Relaxed structures: R-3m As(0001) on Fm-3m KF(100)

12 cells of As(0001) on 11 of KF(100), with [1-210] along [01-2]; the film is strained by +4.9% and −0.9% in the plane and −4.1% along its normal. The learned potential PET-MAD placed the film on the substrate, for up to three pairs of terminations. DFT then relaxed up to 6 Å on each side of the interface, with the rest of the substrate held and the rest of the film rigid, and the same atoms of each slab alone.

The interface (As96F77K77), relaxed in r2SCAN+rVV10:
250
Lattice="3.7311 11.1933 0 -11.1933 7.4622 0 0 0 44.8" pbc="T T F"
K 0 0 6.967
F -1.866 1.864 6.99
K -3.731 3.731 6.967
K 0 3.731 6.967
F -5.597 5.595 6.99
F -1.866 5.595 6.99
F 1.865 5.595 6.99
K -7.462 7.462 6.967
K -3.731 7.462 6.967
K 0 7.462 6.967
F -9.328 9.326 6.99
F -5.597 9.326 6.99
F -1.866 9.326 6.99
F 1.865 9.326 6.99
K -7.462 11.193 6.967
K -3.731 11.193 6.967
K 0 11.193 6.967
F -5.597 13.058 6.99
F -1.866 13.058 6.99
K -7.462 14.924 6.967
K -3.731 14.924 6.967
F -5.597 16.789 6.99
K -1.857 1.873 9.614
F -3.727 3.736 9.601
F 0.004 3.736 9.601
K -5.588 5.604 9.614
K -1.857 5.604 9.614
F -11.19 7.468 9.601
F -7.459 7.468 9.601
F -3.727 7.468 9.601
F 0.004 7.468 9.601
K -9.319 9.335 9.614
K -5.588 9.335 9.614
K -1.856 9.335 9.614
K 1.875 9.335 9.614
F -7.459 11.199 9.601
F -3.727 11.199 9.601
F 0.004 11.199 9.601
K -9.319 13.066 9.614
K -5.588 13.066 9.614
K -1.856 13.066 9.614
F -7.459 14.93 9.601
F -3.727 14.93 9.601
K -5.588 16.797 9.614
K 0 0 12.257
F -1.866 1.866 12.257
K -3.731 3.731 12.257
K 0 3.731 12.257
F -5.597 5.597 12.257
F -1.866 5.597 12.257
F 1.866 5.597 12.257
K -7.462 7.462 12.257
K -3.731 7.462 12.257
K 0 7.462 12.257
F -9.328 9.328 12.257
F -5.597 9.328 12.257
F -1.866 9.328 12.257
F 1.866 9.328 12.257
K -7.462 11.193 12.257
K -3.731 11.193 12.257
K 0 11.193 12.257
F -5.597 13.059 12.257
F -1.866 13.059 12.257
K -7.462 14.924 12.257
K -3.731 14.924 12.257
F -5.597 16.79 12.257
F 0 0 14.896
K -1.866 1.866 14.896
F -3.731 3.731 14.896
F 0 3.731 14.896
K -5.597 5.597 14.896
K -1.866 5.597 14.896
K 1.866 5.597 14.896
F -7.462 7.462 14.896
F -3.731 7.462 14.896
F 0 7.462 14.896
K -9.328 9.328 14.896
K -5.597 9.328 14.896
K -1.866 9.328 14.896
K 1.866 9.328 14.896
F -7.462 11.193 14.896
F -3.731 11.193 14.896
F 0 11.193 14.896
K -5.597 13.059 14.896
K -1.866 13.059 14.896
F -7.462 14.924 14.896
F -3.731 14.924 14.896
K -5.597 16.79 14.896
K 0 0 17.534
F -1.866 1.866 17.534
K -3.731 3.731 17.534
K 0 3.731 17.534
F -5.597 5.597 17.534
F -1.866 5.597 17.534
F 1.866 5.597 17.534
K -7.462 7.462 17.534
K -3.731 7.462 17.534
K 0 7.462 17.534
F -9.328 9.328 17.534
F -5.597 9.328 17.534
F -1.866 9.328 17.534
F 1.866 9.328 17.534
K -7.462 11.193 17.534
K -3.731 11.193 17.534
K 0 11.193 17.534
F -5.597 13.059 17.534
F -1.866 13.059 17.534
K -7.462 14.924 17.534
K -3.731 14.924 17.534
F -5.597 16.79 17.534
K -1.859 1.868 20.168
F -3.726 3.733 20.171
F 0.005 3.735 20.183
K -5.592 5.602 20.178
K -1.861 5.602 20.188
F -11.188 7.464 20.17
F -7.457 7.466 20.193
F -3.726 7.465 20.205
F 0.006 7.462 20.201
K -9.32 9.331 20.183
K -5.591 9.328 20.196
K -1.861 9.323 20.193
K 1.873 9.321 20.179
F -7.456 11.193 20.202
F -3.724 11.19 20.193
F 0.006 11.191 20.169
K -9.321 13.06 20.194
K -5.592 13.056 20.188
K -1.862 13.058 20.174
F -7.455 14.922 20.198
F -3.725 14.923 20.184
K -5.59 16.788 20.173
F -1.861 1.867 22.779
K -3.73 3.731 22.787
K -0.004 3.727 22.812
F -5.597 5.591 22.787
F -1.863 5.596 22.811
K -11.186 7.464 22.784
K -7.458 7.463 22.834
F -9.328 9.33 22.803
F -5.594 9.325 22.826
F -1.856 9.328 22.824
F 1.878 9.335 22.798
K -3.712 11.2 22.83
K 0.018 11.199 22.78
F -9.316 13.063 22.82
F -5.577 13.061 22.809
F -1.85 13.058 22.788
K -7.453 14.924 22.844
K -3.725 14.925 22.815
F -5.591 16.796 22.776
K -3.723 7.465 22.86
K 0.011 7.464 22.853
K -7.458 11.191 22.852
As -0.488 0.655 26.196
As -2.961 3.444 26.198
As 0.769 4.387 26.199
As -5.457 6.248 26.161
As -1.724 7.173 26.174
As 2.007 8.103 26.175
As -7.95 9.048 26.171
As -4.216 9.973 26.175
As -0.487 10.905 26.199
As -6.706 12.78 26.178
As -2.975 13.705 26.176
As -5.458 16.502 26.162
As -5.051 4.08 27.446
As -7.533 6.875 27.443
As -3.803 7.805 27.446
As -6.293 10.603 27.445
As -7.532 17.131 27.449
As -1.316 5.013 27.462
As -0.072 8.732 27.452
As -10.019 9.672 27.458
As -2.569 11.537 27.452
As 1.166 12.468 27.466
As -8.774 13.407 27.466
As -5.05 14.338 27.454
As -1.017 2.774 29.679
As -3.506 5.573 29.68
As 0.226 6.505 29.679
As -9.723 7.437 29.679
As -5.993 8.371 29.679
As -2.261 9.304 29.679
As 1.472 10.236 29.68
As -8.48 11.169 29.679
As -4.749 12.103 29.679
As -1.018 13.036 29.68
As -7.237 14.899 29.68
As -3.506 15.833 29.68
As -0.616 0.602 30.929
As -3.103 3.4 30.929
As 0.628 4.333 30.929
As -5.591 6.198 30.929
As -1.86 7.131 30.929
As 1.871 8.064 30.929
As -8.078 8.997 30.929
As -4.347 9.93 30.929
As -0.616 10.862 30.929
As -6.834 12.728 30.929
As -3.103 13.661 30.929
As -5.591 16.459 30.929
As -5.168 4.016 33.104
As -1.437 4.949 33.104
As -7.656 6.814 33.104
As -3.925 7.747 33.104
As -0.193 8.68 33.104
As -10.143 9.612 33.104
As -6.412 10.545 33.104
As -2.681 11.478 33.104
As 1.05 12.411 33.104
As -8.899 13.344 33.104
As -5.168 14.276 33.104
As -7.656 17.075 33.104
As -1.043 2.771 34.349
As -3.53 5.569 34.349
As 0.201 6.502 34.349
As -9.749 7.435 34.349
As -6.018 8.367 34.349
As -2.286 9.3 34.349
As 1.445 10.233 34.349
As -8.505 11.166 34.349
As -4.774 12.099 34.349
As -1.043 13.031 34.349
As -7.261 14.897 34.349
As -3.53 15.83 34.349
As -0.696 0.579 36.55
As -3.184 3.378 36.55
As 0.547 4.31 36.55
As -5.671 6.176 36.55
As -1.94 7.109 36.55
As 1.791 8.042 36.55
As -8.159 8.974 36.55
As -4.427 9.907 36.55
As -0.696 10.84 36.55
As -6.915 12.706 36.55
As -3.184 13.638 36.55
As -5.671 16.437 36.55
As -5.275 3.997 37.814
As -1.544 4.93 37.814
As -7.762 6.795 37.814
As -4.031 7.728 37.814
As -0.3 8.661 37.814
As -10.25 9.594 37.814
As -6.519 10.526 37.814
As -2.788 11.459 37.814
As 0.944 12.392 37.814
As -9.006 13.325 37.814
As -5.275 14.258 37.814
As -7.762 17.056 37.814

The strained slab of R-3m As(0001) alone (As96), relaxed in r2SCAN+rVV10:
96
Lattice="3.7311 11.1933 0 -11.1933 7.4622 0 0 0 25.6" pbc="T T F"
As -0.479 0.654 6.962
As -2.967 3.452 6.962
As 0.764 4.385 6.962
As -5.454 6.251 6.962
As -1.723 7.183 6.962
As 2.008 8.116 6.962
As -7.941 9.049 6.962
As -4.21 9.982 6.962
As -0.479 10.914 6.962
As -6.698 12.78 6.962
As -2.967 13.713 6.962
As -5.454 16.511 6.962
As -5.044 4.08 8.235
As -1.313 5.013 8.235
As -7.531 6.879 8.235
As -3.8 7.811 8.235
As -0.069 8.744 8.235
As -10.018 9.677 8.235
As -6.287 10.61 8.235
As -2.556 11.542 8.235
As 1.175 12.475 8.235
As -8.775 13.408 8.235
As -5.044 14.341 8.235
As -7.531 17.139 8.235
As -1.002 2.786 10.471
As -3.49 5.584 10.471
As 0.241 6.517 10.471
As -9.708 7.45 10.471
As -5.977 8.382 10.471
As -2.246 9.315 10.471
As 1.485 10.248 10.471
As -8.464 11.181 10.471
As -4.733 12.114 10.471
As -1.002 13.046 10.471
As -7.221 14.912 10.471
As -3.49 15.845 10.471
As -0.598 0.614 11.719
As -3.085 3.413 11.719
As 0.646 4.346 11.719
As -5.573 6.211 11.719
As -1.842 7.144 11.719
As 1.889 8.077 11.719
As -8.06 9.009 11.719
As -4.329 9.942 11.719
As -0.598 10.875 11.719
As -6.816 12.741 11.719
As -3.085 13.673 11.719
As -5.573 16.472 11.719
As -5.15 4.028 13.894
As -1.419 4.961 13.894
As -7.638 6.827 13.894
As -3.907 7.76 13.894
As -0.176 8.692 13.894
As -10.125 9.625 13.894
As -6.394 10.558 13.894
As -2.663 11.491 13.894
As 1.068 12.423 13.894
As -8.881 13.356 13.894
As -5.15 14.289 13.894
As -7.638 17.087 13.894
As -1.025 2.784 15.139
As -3.512 5.582 15.139
As 0.219 6.515 15.139
As -9.731 7.447 15.139
As -6 8.38 15.139
As -2.268 9.313 15.139
As 1.463 10.246 15.139
As -8.487 11.179 15.139
As -4.756 12.111 15.139
As -1.025 13.044 15.139
As -7.243 14.91 15.139
As -3.512 15.842 15.139
As -0.678 0.592 17.34
As -3.166 3.39 17.34
As 0.565 4.323 17.34
As -5.653 6.189 17.34
As -1.922 7.122 17.34
As 1.809 8.054 17.34
As -8.141 8.987 17.34
As -4.41 9.92 17.34
As -0.678 10.853 17.34
As -6.897 12.718 17.34
As -3.166 13.651 17.34
As -5.653 16.449 17.34
As -5.257 4.01 18.605
As -1.526 4.942 18.605
As -7.744 6.808 18.605
As -4.013 7.741 18.605
As -0.282 8.674 18.605
As -10.232 9.606 18.605
As -6.501 10.539 18.605
As -2.77 11.472 18.605
As 0.962 12.405 18.605
As -8.988 13.338 18.605
As -5.257 14.27 18.605
As -7.744 17.069 18.605
